Relaxed structures: Fr2KNiF6

One point defect at a time was put into Fr2KNiF6: Ni interstitial; H interstitial. The perfect cell has 30 atoms. Its lattice was held, and the atoms relaxed.

Fr2KNiF6 (I4/mmm), spin-polarized, relaxed in PBEsol (VASP):
{"group": "I4/mmm", "cell": {"a": 6.269, "c": 9.199}, "sites": [["F", "4e", 0, 0, 0.28], ["F", "8h", 0.2065, 0.2065, 0.5], ["Fr", "4d", 0, 0.5, 0.25], ["K", "2a", 0, 0, 0], ["Ni", "2b", 0, 0, 0.5]]}

A neutral Ni interstitial in Fr2KNiF6 (I4/mmm), 30-atom cell, spin-polarized, relaxed in PBEsol (VASP):
{"group": "Immm", "cell": {"a": 6.269, "b": 6.269, "c": 27.598}, "sites": [["F", "4i", 0, 0, 0.0943], ["F", "4i", 0, 0, 0.24], ["F", "4i", 0, 0, 0.4284], ["F", "8n", 0.1984, 0.2535, 0.5], ["F", "16o", 0.2109, 0.2139, 0.1676], ["Fr", "4j", 0, 0.5, 0.0847], ["Fr", "4j", 0, 0.5, 0.2487], ["Fr", "4j", 0, 0.5, 0.3991], ["K", "2a", 0, 0, 0], ["K", "4i", 0, 0, 0.331], ["Ni", "2b", 0, 0.5, 0.5], ["Ni", "2c", 0, 0, 0.5], ["Ni", "4i", 0, 0, 0.1679]]}

A neutral H interstitial in Fr2KNiF6 (I4/mmm), 30-atom cell, spin-polarized, relaxed in PBEsol (VASP):
{"group": "Immm", "cell": {"a": 6.269, "b": 6.269, "c": 27.598}, "sites": [["F", "4i", 0, 0, 0.095], ["F", "4i", 0, 0, 0.2407], ["F", "4i", 0, 0, 0.429], ["F", "8n", 0.1867, 0.2684, 0.5], ["F", "16o", 0.2064, 0.2097, 0.1676], ["Fr", "4j", 0, 0.5, 0.0817], ["Fr", "4j", 0, 0.5, 0.2495], ["Fr", "4j", 0, 0.5, 0.4072], ["H", "2b", 0, 0.5, 0.5], ["K", "2a", 0, 0, 0], ["K", "4i", 0, 0, 0.3329], ["Ni", "2c", 0, 0, 0.5], ["Ni", "4i", 0, 0, 0.1677]]}
